Relaxed surfaces of Cr2Se2S (Pbcn)

Miller indices refer to the conventional cell with roughly a = 8.9 Å, b = 6.3 Å, c = 6.5 Å. A slab's termination, or an adsorbate's site, needn't be the most stable one. Unless it was free, the lattice is the bulk crystal's, which may come from another functional.

A (100) slab (16 Cr, 8 S and 16 Se atoms, net moment 48 μB), relaxed in r2SCAN+rVV10:
40
Lattice="6.2668 0 0 0 6.3958 0 0 0 30.8189" pbc="T T F"
Se 5.617 2.511 7.12
Se 0.65 5.709 7.12
Cr 4.766 0.294 7.811
Cr 1.5 3.492 7.811
S 2.806 1.613 8.452
S 3.46 4.811 8.452
Cr 4.639 2.97 9.416
Cr 1.628 6.168 9.416
Se 5.626 0.68 10.046
Se 0.641 3.878 10.046
Se 2.465 0.646 11.686
Se 3.801 3.844 11.686
Cr 1.525 2.952 12.236
Cr 4.742 6.15 12.236
S 5.968 1.583 13.133
S 0.298 4.781 13.133
Cr 1.519 0.213 14.022
Cr 4.748 3.411 14.022
Se 2.462 2.528 14.554
Se 3.805 5.726 14.554
Se 5.595 2.528 16.265
Se 0.672 5.726 16.265
Cr 4.652 0.213 16.797
Cr 1.615 3.411 16.797
S 2.835 1.583 17.686
S 3.432 4.781 17.686
Cr 4.658 2.952 18.583
Cr 1.608 6.15 18.583
Se 5.599 0.646 19.133
Se 0.668 3.844 19.133
Se 2.492 0.68 20.773
Se 3.775 3.878 20.773
Cr 1.505 2.97 21.403
Cr 4.762 6.168 21.403
S 5.94 1.613 22.367
S 0.327 4.811 22.367
Cr 1.633 0.294 23.008
Cr 4.634 3.492 23.008
Se 2.483 2.511 23.699
Se 3.784 5.709 23.699

A (310) slab (32 Cr, 16 S and 32 Se atoms, net moment 96 μB), relaxed in r2SCAN+rVV10:
80
Lattice="6.3958 0 0 0 20.8999 0 0 0 25.0227" pbc="T T F"
Se 3.071 7.925 7.981
Se 0.127 18.375 7.981
Se 0.928 0.959 8.12
Se 2.27 11.409 8.12
S 1.83 4.246 8.218
S 1.368 14.696 8.218
S 4.934 3.617 8.343
S 4.66 14.067 8.343
Cr 3.07 2.314 8.512
Cr 0.914 8.874 8.531
Cr 0.128 12.764 8.512
Cr 2.284 19.324 8.531
Se 6.121 6.763 8.636
Se 3.473 17.213 8.636
Se 4.088 0.055 8.683
Se 5.506 10.505 8.683
Cr 3.702 5.639 8.795
Cr 5.892 16.089 8.795
Cr 0.365 2.988 9.73
Cr 3.406 9.751 9.688
Cr 2.833 13.438 9.73
Cr 6.188 20.201 9.688
Se 2.636 2.403 10.866
S 1.435 9.085 10.861
Se 0.561 12.853 10.866
S 1.763 19.535 10.861
Se 2.511 5.93 10.966
Cr 0.167 6.992 11.024
Se 0.687 16.38 10.966
Cr 3.03 17.442 11.024
Cr 3.592 0.146 11.28
S 4.74 8.509 11.265
Cr 6.002 10.596 11.28
S 4.854 18.959 11.265
Se 5.89 1.214 11.359
Se 3.704 11.663 11.359
Se 5.761 4.688 11.468
Se 3.832 15.138 11.468
Cr 3.483 4.157 12.449
Cr 6.111 14.607 12.449
Cr 2.913 7.808 12.574
Cr 0.285 18.257 12.574
Se 0.634 7.276 13.555
Se 2.564 17.726 13.555
Se 2.692 0.301 13.664
Cr 0.394 1.369 13.742
Se 0.506 10.751 13.664
Cr 2.804 11.819 13.742
S 1.656 3.455 13.757
S 1.542 13.905 13.757
Cr 6.228 4.972 13.998
Cr 3.365 15.422 13.998
Se 3.885 6.034 14.057
Se 5.709 16.484 14.057
S 4.961 2.879 14.162
Se 3.759 9.561 14.157
S 4.633 13.329 14.162
Se 5.834 20.011 14.157
Cr 2.99 2.214 15.334
Cr 6.03 8.977 15.293
Cr 0.208 12.664 15.334
Cr 3.563 19.427 15.293
Cr 2.694 6.325 16.228
Cr 0.504 16.775 16.228
Se 0.89 1.459 16.34
Se 2.308 11.909 16.34
Se 0.275 5.201 16.387
Se 2.923 15.651 16.387
Cr 5.481 3.09 16.492
Cr 3.326 9.651 16.511
Cr 4.112 13.54 16.492
Cr 6.268 20.1 16.511
S 1.462 8.347 16.68
S 1.736 18.797 16.68
S 4.566 7.719 16.805
S 5.028 18.169 16.805
Se 4.126 0.555 16.903
Se 5.468 11.005 16.903
Se 3.325 4.04 17.042
Se 6.269 14.49 17.042

A (210) slab (24 Cr, 12 S and 24 Se atoms, net moment 72 μB), relaxed in r2SCAN+rVV10:
60
Lattice="6.3958 0 0 0 15.5062 0 0 0 25.0094" pbc="T T F"
Se 4.825 1.185 7.254
Se 5.332 13.317 7.622
S 1.99 10.604 7.66
S 5.138 9.75 7.756
Se 1.024 7.326 8.139
Cr 3.152 8.724 8.272
Cr 3.635 14.954 8.308
Se 0.16 4.078 8.413
Cr 3.995 11.533 8.627
Cr 2.318 5.029 8.948
Se 4.157 6.584 8.889
S 1.554 0.277 9.308
Cr 0.474 9.579 9.343
Cr 5.821 1.967 9.428
Se 3.42 2.955 9.538
Cr 0.164 13.899 9.837
Cr 6.225 6.015 10.003
Se 2.481 12.889 10.035
S 4.821 15.395 10.175
Se 2.727 9.328 10.577
Se 5.717 11.62 10.586
S 1.786 5.598 11.266
Se 5.956 8.204 11.287
Cr 3.644 7.159 11.41
Cr 2.88 14.966 11.4
Se 0.62 2.502 11.796
Cr 2.964 3.591 11.821
S 4.845 5.084 11.785
Cr 3.497 11.367 11.875
Se 0.589 14.517 12.285
Se 3.787 1.454 12.724
Cr 0.299 4.604 13.135
S 1.647 10.888 13.224
Cr 6.162 12.38 13.188
Se 3.817 13.469 13.213
Cr 6.078 1.005 13.609
Cr 0.446 8.812 13.6
Se 2.758 7.767 13.722
S 4.984 10.373 13.743
Se 2.519 4.351 14.424
Se 5.925 6.643 14.432
S 1.623 0.576 14.834
Se 5.679 3.082 14.974
Cr 3.027 9.956 15.006
Cr 3.362 2.072 15.172
Se 0.222 13.017 15.472
Cr 2.623 14.004 15.581
S 4.751 0.188 15.702
Cr 3.671 6.392 15.666
Se 0.959 9.388 16.121
Cr 5.516 10.942 16.061
Cr 0.797 4.438 16.382
Se 3.358 11.894 16.596
Cr 0.438 1.018 16.702
Cr 6.35 7.247 16.738
Se 4.222 8.645 16.87
S 5.188 5.367 17.349
S 1.94 6.221 17.253
Se 2.134 2.654 17.388
Se 1.627 14.786 17.755

A (011) slab (24 Cr, 12 S and 24 Se atoms, net moment 72 μB), relaxed in r2SCAN+rVV10:
60
Lattice="8.9543 0 0 0 9.1298 0 0 0 28.1337" pbc="T T F"
Se 7.892 1.493 7.308
S 8.378 4.692 7.269
Cr 6.344 3.54 7.754
Se 5.614 5.861 8.325
Se 3.934 2.995 8.393
Cr 0.372 3.044 8.602
Se 0.122 7.785 9.225
Cr 7.912 5.647 9.37
S 5.768 8.963 9.352
Cr 3.531 5.308 9.499
Cr 7.829 0.718 9.68
Cr 3.774 0.945 9.802
S 1.176 4.795 9.9
Se 7.078 3.084 9.987
Se 1.418 1.549 10.528
Se 3.262 7.685 10.563
Cr 1.004 8.256 11.554
Cr 5.573 8.252 11.608
S 3.802 4.57 11.669
Se 6.881 6.055 11.668
S 7.738 0.02 12.005
Se 4.691 1.468 12.027
Cr 1.525 3.762 11.983
Cr 5.962 3.749 12.134
Se 8.269 3.207 13.027
Se 1.155 6.073 12.961
S 1.492 0.085 13.742
Cr 3.484 5.52 13.901
Se 4.61 7.76 13.868
Cr 7.871 5.517 13.985
Cr 8.21 0.952 14.149
Cr 3.642 0.955 14.233
Se 2.516 3.195 14.266
S 5.634 4.65 14.391
Se 7.811 7.771 15.107
Se 5.971 1.508 15.172
Cr 1.164 8.314 16
S 8.342 4.585 16.129
Se 2.435 6.033 16.107
Cr 5.601 8.327 16.15
S 3.324 0.005 16.465
Se 0.246 1.49 16.466
Cr 1.553 3.687 16.526
Cr 6.122 3.691 16.58
Se 3.865 3.12 17.57
Se 5.709 6.114 17.606
Se 0.048 7.649 18.147
S 5.95 0.231 18.234
Cr 3.352 5.51 18.331
Cr 8.252 5.283 18.454
Cr 3.595 0.743 18.634
Cr 8.168 1.082 18.764
S 1.358 4.398 18.782
Se 7.005 3.22 18.909
Cr 6.754 7.609 19.531
Se 3.193 7.56 19.741
Se 1.512 1.296 19.808
Cr 0.783 8.105 20.38
Se 8.189 6.058 20.826
S 7.702 0.127 20.865
